Relaxed surfaces of Y3Ni6Zn2 (Im-3m)

Miller indices refer to the conventional cell with roughly a = 8.9 Å. A slab's termination, or an adsorbate's site, needn't be the most stable one. Unless it was free, the lattice is the bulk crystal's, which may come from another functional.

A (100) slab (24 Ni, 12 Y and 8 Zn atoms), relaxed in RPBE with the first 22 atoms held:
44
Lattice="9.0117 0 0 0 9.0117 0 0 0 22.8502" pbc="T T F"
Y 0 0 6.667
Ni 3.17 0 6.796
Ni 5.842 0 6.796
Ni 0 3.17 6.796
Ni 0 5.842 6.796
Zn 2.216 2.216 7.152
Zn 6.795 2.216 7.152
Zn 2.216 6.795 7.152
Zn 6.795 6.795 7.152
Y 4.506 4.506 7.485
Ni 4.506 1.645 8.026
Ni 1.645 4.506 8.026
Ni 7.367 4.506 8.026
Ni 4.506 7.367 8.026
Y 2.663 0 9.444
Y 6.348 0 9.444
Y 0 2.663 9.444
Ni 3.044 3.044 9.444
Ni 5.967 3.044 9.444
Ni 3.044 5.967 9.444
Ni 5.967 5.967 9.444
Y 0 6.348 9.444
Ni 4.506 1.488 10.943
Ni 1.488 4.506 10.943
Ni 7.523 4.506 10.943
Ni 4.506 7.523 10.943
Y 4.506 4.506 11.295
Zn 2.275 2.275 11.709
Zn 6.737 2.275 11.709
Zn 2.275 6.737 11.709
Zn 6.737 6.737 11.709
Y 0 0 12.054
Ni 3.074 0 12.541
Ni 5.937 0 12.541
Ni 0 3.074 12.541
Ni 0 5.937 12.541
Ni 1.418 1.418 13.833
Ni 7.593 1.418 13.833
Ni 1.418 7.593 13.833
Ni 7.593 7.593 13.833
Y 4.506 1.813 13.871
Y 1.813 4.506 13.871
Y 7.199 4.506 13.871
Y 4.506 7.199 13.871

A (100) slab with OH added as an adsorbate (1 H, 24 Ni, 1 O, 12 Y and 8 Zn atoms), relaxed in RPBE with the first 22 atoms held:
46
Lattice="9.0117 0 0 0 9.0117 0 0 0 22.8502" pbc="T T F"
Y 0 0 6.667
Ni 3.17 0 6.796
Ni 5.842 0 6.796
Ni 0 3.17 6.796
Ni 0 5.842 6.796
Zn 2.216 2.216 7.152
Zn 6.795 2.216 7.152
Zn 2.216 6.795 7.152
Zn 6.795 6.795 7.152
Y 4.506 4.506 7.485
Ni 4.506 1.645 8.026
Ni 1.645 4.506 8.026
Ni 7.367 4.506 8.026
Ni 4.506 7.367 8.026
Y 2.663 0 9.444
Y 6.348 0 9.444
Y 0 2.663 9.444
Ni 3.044 3.044 9.444
Ni 5.967 3.044 9.444
Ni 3.044 5.967 9.444
Ni 5.967 5.967 9.444
Y 0 6.348 9.444
Ni 4.506 1.506 10.947
Ni 1.482 4.507 10.913
Ni 7.529 4.507 10.913
Ni 4.506 7.503 10.947
Y 4.506 4.506 11.306
Zn 2.279 2.301 11.729
Zn 6.733 2.301 11.729
Zn 2.276 6.711 11.729
Zn 6.736 6.711 11.729
Y 0 9.01 11.977
Ni 0 3.072 12.469
Ni 0 5.925 12.496
Ni 3.087 9.01 12.533
Ni 5.925 9.01 12.533
Ni 1.384 1.356 13.788
Ni 7.628 1.356 13.788
Ni 1.381 7.653 13.79
Ni 7.631 7.653 13.79
Y 4.506 1.815 13.868
Y 4.506 7.201 13.869
Y 1.661 4.506 14.093
Y 7.351 4.506 14.093
O 0 4.415 15.645
H 0 3.584 16.154

A (100) slab with OH added as an adsorbate (1 H, 24 Ni, 1 O, 12 Y and 8 Zn atoms), relaxed in RPBE with the first 22 atoms held:
46
Lattice="9.0117 0 0 0 9.0117 0 0 0 22.8502" pbc="T T F"
Y 0 0 6.667
Ni 3.17 0 6.796
Ni 5.842 0 6.796
Ni 0 3.17 6.796
Ni 0 5.842 6.796
Zn 2.216 2.216 7.152
Zn 6.795 2.216 7.152
Zn 2.216 6.795 7.152
Zn 6.795 6.795 7.152
Y 4.506 4.506 7.485
Ni 4.506 1.645 8.026
Ni 1.645 4.506 8.026
Ni 7.367 4.506 8.026
Ni 4.506 7.367 8.026
Y 2.663 0 9.444
Y 6.348 0 9.444
Y 0 2.663 9.444
Ni 3.044 3.044 9.444
Ni 5.967 3.044 9.444
Ni 3.044 5.967 9.444
Ni 5.967 5.967 9.444
Y 0 6.348 9.444
Ni 1.48 4.506 10.94
Ni 7.536 4.506 10.935
Ni 4.504 1.478 10.957
Ni 4.504 7.534 10.957
Y 4.512 4.506 11.228
Zn 2.284 2.281 11.725
Zn 6.72 2.28 11.73
Zn 2.284 6.731 11.725
Zn 6.72 6.732 11.73
Y 9 0 12.045
Ni 0 3.054 12.532
Ni 0 5.957 12.532
Ni 3.1 0 12.586
Ni 5.905 0 12.583
Ni 1.387 1.388 13.823
Ni 7.583 1.417 13.845
Ni 1.387 7.623 13.823
Ni 7.583 7.595 13.845
Y 4.484 1.874 13.907
Y 1.863 4.506 13.92
Y 7.252 4.506 13.852
Y 4.484 7.138 13.907
O 3.859 4.506 15.074
H 3.882 4.506 16.05
